Relaxed surfaces of RuP2 (Pnnm)

Miller indices refer to the conventional cell with roughly a = 5.1 Å, b = 5.9 Å, c = 2.9 Å. A slab's termination, or an adsorbate's site, needn't be the most stable one. Unless it was free, the lattice is the bulk crystal's, which may come from another functional.

A (101) slab with CH3 added as an adsorbate (CH3P12Ru6), relaxed in RPBE with the first 10 atoms held:
22
Lattice="5.9278 0 0 0 5.9479 0 0 0 20.322" pbc="T T F"
P 3.836 3.755 6.088
P 0.872 5.167 6.088
Ru 1.659 3.036 6.447
Ru 4.623 5.886 6.447
P 2.39 0.765 6.671
P 5.354 2.209 6.671
P 2.332 3.739 8.509
P 5.296 5.182 8.509
Ru 3.059 0 8.911
Ru 0.095 2.974 8.911
P 0.822 0.759 9.327
P 3.785 2.21 9.322
P 0.723 3.737 11.121
P 3.695 5.187 11.148
Ru 1.436 0.035 11.365
Ru 4.43 2.913 11.363
P 5.204 0.766 11.753
P 2.195 2.24 12.006
C 2.026 2.553 13.85
H 2.324 3.579 14.105
H 0.987 2.383 14.162
H 2.677 1.849 14.385
